Relaxed crystal structures

La4H11 (I4/mmm), relaxed in r2SCAN+rVV10:
{"group": "I4/mmm", "cell": {"a": 5.561, "c": 11.204}, "sites": [["La", "4c", 0, 0.5, 0], ["La", "4e", 0, 0, 0.2439], ["H", "2a", 0, 0, 0], ["H", "4d", 0, 0.5, 0.25], ["H", "16m", 0.2379, 0.2379, 0.3782]]}

LaPtH3 (Cmcm), relaxed in r2SCAN+rVV10:
{"group": "Cmcm", "cell": {"a": 4.163, "b": 11.99, "c": 4.728}, "sites": [["La", "4c", 0, 0.1333, 0.25], ["Pt", "4c", 0, 0.4254, 0.25], ["H", "4c", 0, 0.9246, 0.25], ["H", "8f", 0, 0.3214, 0.5009]]}

LaPdH4 (P-6), relaxed in r2SCAN+rVV10:
{"group": "P-6", "cell": {"a": 4.77, "c": 3.66}, "sites": [["La", "1f", "2/3", "1/3", 0.5], ["Pd", "1a", 0, 0, 0], ["H", "1b", 0, 0, 0.5], ["H", "3j", 0.3413, 0.9677, 0]]}

LaPtH4 (Immm), relaxed in r2SCAN+rVV10:
{"group": "Immm", "cell": {"a": 4.312, "b": 4.675, "c": 6.753}, "sites": [["La", "2c", 0.5, 0.5, 0], ["Pt", "2a", 0, 0, 0], ["H", "8l", 0, 0.2599, 0.1674]]}

LaRhH5 (Immm), relaxed in r2SCAN+rVV10:
{"group": "Immm", "cell": {"a": 3.961, "b": 4.918, "c": 6.876}, "sites": [["La", "2c", 0.5, 0.5, 0], ["Rh", "2a", 0, 0, 0], ["H", "2b", 0.5, 0, 0], ["H", "8l", 0, 0.2467, 0.1643]]}

LaCoH5 (Immm), relaxed in r2SCAN+rVV10:
{"group": "Immm", "cell": {"a": 3.851, "b": 4.799, "c": 6.698}, "sites": [["La", "2c", 0.5, 0.5, 0], ["Co", "2a", 0, 0, 0], ["H", "2b", 0.5, 0, 0], ["H", "8l", 0, 0.2353, 0.1583]]}

LaRuH4 (Cmcm), relaxed in r2SCAN+rVV10:
{"group": "Cmcm", "cell": {"a": 3.993, "b": 12.238, "c": 4.987}, "sites": [["La", "4c", 0, 0.1285, 0.25], ["Ru", "4c", 0, 0.4023, 0.25], ["H", "4c", 0, 0.9049, 0.25], ["H", "4b", 0, 0.5, 0], ["H", "8f", 0, 0.3064, 0.4897]]}

LaRuH4 (Ama2), relaxed in r2SCAN+rVV10:
{"group": "Ama2", "cell": {"a": 4.93, "b": 12.118, "c": 4.1}, "sites": [["La", "4b", 0.25, 0.1307, 0], ["Ru", "4b", 0.25, 0.4074, 0.0046], ["H", "4a", 0, 0, 0.3784], ["H", "4b", 0.25, 0.4088, 0.4456], ["H", "8c", 0.007, 0.3105, 0.0098]]}

LaPdH4 (Cmcm), relaxed in PBEsol:
{"group": "Cmcm", "cell": {"a": 3.94, "b": 12.257, "c": 5.097}, "sites": [["La", "4c", 0, 0.1337, 0.25], ["Pd", "4c", 0, 0.4034, 0.25], ["H", "4c", 0, 0.9121, 0.25], ["H", "4b", 0, 0.5, 0], ["H", "8f", 0, 0.3042, 0.5083]]}

NaLaRhH6 (Pmmm), relaxed in r2SCAN+rVV10:
{"group": "Pmmm", "cell": {"a": 5.071, "b": 4.968, "c": 3.806}, "sites": [["La", "1d", 0.5, 0, 0.5], ["Na", "1g", 0, 0.5, 0.5], ["Rh", "1a", 0, 0, 0], ["H", "1c", 0, 0, 0.5], ["H", "1h", 0.5, 0.5, 0.5], ["H", "4y", 0.2372, 0.2339, 0]]}

KLaRhH6 (Pmmm), relaxed in r2SCAN+rVV10:
{"group": "Pmmm", "cell": {"a": 5.086, "b": 5.421, "c": 3.879}, "sites": [["La", "1d", 0.5, 0, 0.5], ["K", "1g", 0, 0.5, 0.5], ["Rh", "1a", 0, 0, 0], ["H", "1c", 0, 0, 0.5], ["H", "1h", 0.5, 0.5, 0.5], ["H", "4y", 0.2409, 0.2107, 0]]}

NaLaRhH6 (Pmmm), relaxed in PBEsol:
{"group": "Pmmm", "cell": {"a": 5.024, "b": 4.983, "c": 3.78}, "sites": [["La", "1d", 0.5, 0, 0.5], ["Na", "1g", 0, 0.5, 0.5], ["Rh", "1a", 0, 0, 0], ["H", "1c", 0, 0, 0.5], ["H", "1h", 0.5, 0.5, 0.5], ["H", "4y", 0.2411, 0.2333, 0]]}

NaLaRhH6 (P42/mmc), relaxed in r2SCAN+rVV10:
{"group": "P4_2/mmc", "cell": {"a": 5.05, "c": 7.501}, "sites": [["La", "2c", 0, 0.5, 0], ["Na", "2d", 0, 0.5, 0.5], ["Rh", "2e", 0, 0, 0.25], ["H", "2a", 0, 0, 0], ["H", "2b", 0.5, 0.5, 0], ["H", "8n", 0.2336, 0.2336, 0.25]]}

NaLaRhH6 (F-43m), relaxed in r2SCAN+rVV10:
{"group": "F-43m", "cell": {"a": 7.277}, "sites": [["La", "4c", 0.25, 0.25, 0.25], ["Na", "4d", 0.75, 0.75, 0.75], ["Rh", "4a", 0, 0, 0], ["H", "24f", 0.2338, 0, 0]]}
